Relaxed structures: P6/mmm YCu5(0001) on Fm-3m VH2(111)

1 cell of YCu5(0001) on 3 of VH2(111), with [2-1-10] along [1-21]; the film is strained by +2.5% and +2.5% in the plane and −1.8% along its normal. The learned potential PET-MAD placed the film on the substrate, for up to three pairs of terminations. DFT then relaxed up to 6 Å on each side of the interface, with the rest of the substrate held and the rest of the film rigid, and the same atoms of each slab alone.

The interface (15 Cu, 24 H, 12 V and 3 Y atoms), relaxed in r2SCAN+rVV10:
54
Lattice="0 5.1216 0 -4.4354 -2.5608 0 0 0 33.6" pbc="T T F"
H -2.957 1.697 6.867
H 0 1.697 6.867
H -1.478 4.258 6.867
V -2.956 -0.009 7.635
V -4.434 2.552 7.635
V -1.477 2.552 7.635
H -1.48 0.845 8.161
H -2.958 3.406 8.161
H -0.001 3.406 8.161
H -2.959 -0.002 9.375
H -1.48 2.558 9.375
H -0.002 5.119 9.375
V -2.959 -1.708 9.983
V -1.481 0.852 9.983
V -0.003 3.413 9.983
H -2.96 1.705 10.574
H -0.003 1.705 10.574
H -1.481 4.265 10.574
H -1.476 0.851 11.788
H -2.956 3.413 11.788
H 0 3.412 11.788
V -4.433 -0.856 12.374
V -2.956 1.705 12.373
V -1.477 4.265 12.374
H -2.956 0 12.981
H -4.433 2.558 12.981
H -1.48 2.558 12.981
H -1.48 -0.852 14.186
H -2.959 1.708 14.187
H -0.002 1.708 14.186
V -2.959 -0.039 14.792
V -0.037 0.022 14.793
V -1.446 2.582 14.792
H -4.374 0.891 15.594
H -1.542 0.891 15.596
H -2.958 3.343 15.593
Cu -1.483 -0.852 16.978
Cu 0 1.716 16.978
Y -2.947 1.706 17.396
Cu -2.957 -0.868 19.02
Cu -0.744 0.435 19.019
Cu -0.723 3.003 19.02
Cu -1.473 -0.851 20.989
Cu -4.429 -0.85 20.989
Y -2.952 1.711 21.103
Cu -2.947 -0.852 22.974
Cu -0.73 0.429 22.976
Cu -0.728 2.989 22.974
Cu -4.425 -0.85 24.922
Cu -1.47 4.27 24.923
Y -2.95 1.709 25
Cu -2.951 -0.856 26.822
Cu -0.735 0.43 26.821
Cu -0.733 2.988 26.822

The strained slab of P6/mmm YCu5(0001) alone (15 Cu and 3 Y atoms), relaxed in r2SCAN+rVV10:
18
Lattice="0 5.1216 0 -4.4354 -2.5608 0 0 0 23.04" pbc="T T F"
Cu -4.42 -0.821 6.639
Cu -1.488 4.258 6.639
Y -2.954 1.719 6.8
Cu -2.954 -0.842 8.606
Cu -0.737 0.438 8.596
Cu -0.737 2.999 8.606
Cu -4.432 -0.841 10.579
Cu -1.476 -0.844 10.58
Y -2.954 1.719 10.569
Cu -2.954 -0.842 12.544
Cu -0.737 0.439 12.545
Cu -0.735 2.999 12.544
Cu -4.432 -0.84 14.492
Cu -1.477 -0.842 14.493
Y -2.957 1.718 14.569
Cu -2.958 -0.846 16.392
Cu -0.742 0.44 16.391
Cu -0.74 2.998 16.391

The interface (15 Cu, 24 H, 12 V and 3 Y atoms), relaxed in r2SCAN+rVV10:
54
Lattice="0 5.1216 0 -4.4354 -2.5608 0 0 0 33.6" pbc="T T F"
H -2.957 1.697 6.887
H 0 1.697 6.887
H -1.478 4.258 6.887
V -2.956 -0.009 7.656
V -4.434 2.552 7.656
V -1.477 2.552 7.656
H -1.48 0.845 8.182
H -2.958 3.406 8.182
H -0.001 3.406 8.182
H -2.959 -0.002 9.396
H -1.48 2.558 9.396
H -0.002 5.119 9.396
V -2.959 -1.708 10.004
V -1.481 0.852 10.004
V -0.003 3.413 10.004
H -2.96 1.705 10.595
H -0.003 1.705 10.595
H -1.481 4.265 10.595
H -4.434 0.845 11.81
H -1.481 0.853 11.81
H -2.95 3.413 11.81
V -4.433 -0.869 12.406
V -2.965 1.709 12.404
V -1.467 4.269 12.406
H -2.955 -0.003 12.971
H -1.477 2.557 12.971
H -4.434 2.557 13.052
H -2.979 1.718 14.21
H 0 1.677 14.21
H -1.454 4.28 14.21
V -2.957 -0.005 14.747
V -1.476 2.56 14.747
V 0 5.119 14.881
H -4.433 0.814 15.448
H -1.51 0.87 15.448
H -2.924 3.428 15.448
Cu -2.212 -1.277 16.985
Cu -2.226 1.283 16.983
Cu -0.002 2.552 16.985
Y -0.003 0 18.723
Cu -2.962 -0.008 18.949
Cu -1.476 2.567 18.949
Cu -2.219 1.28 20.891
Cu -0.001 2.559 20.899
Cu -2.218 3.84 20.899
Y -0.001 5.119 22.801
Cu -2.958 -0.001 22.861
Cu -1.48 2.559 22.863
Cu -2.218 1.277 24.829
Cu -0.001 2.558 24.829
Cu -2.219 3.839 24.828
Y -0.004 5.117 26.54
Cu -2.96 -0.005 26.804
Cu -1.482 2.559 26.803

The strained slab of P6/mmm YCu5(0001) alone (15 Cu and 3 Y atoms), relaxed in r2SCAN+rVV10:
18
Lattice="0 5.1216 0 -4.4354 -2.5608 0 0 0 23.04" pbc="T T F"
Cu -2.219 1.277 6.617
Cu -0.001 2.558 6.616
Cu -2.219 3.838 6.616
Y -0.001 5.118 8.384
Cu -2.96 -0.007 8.527
Cu -1.477 2.562 8.527
Cu -2.218 1.277 10.475
Cu -0.001 2.557 10.482
Cu -2.218 3.838 10.482
Cu -2.957 -0.003 12.45
Y 0 5.118 12.389
Cu -1.479 2.558 12.451
Cu -2.218 1.276 14.417
Cu 0 2.557 14.417
Cu -2.218 3.837 14.416
Y -0.003 5.115 16.128
Cu -2.959 -0.007 16.392
Cu -1.481 2.557 16.392
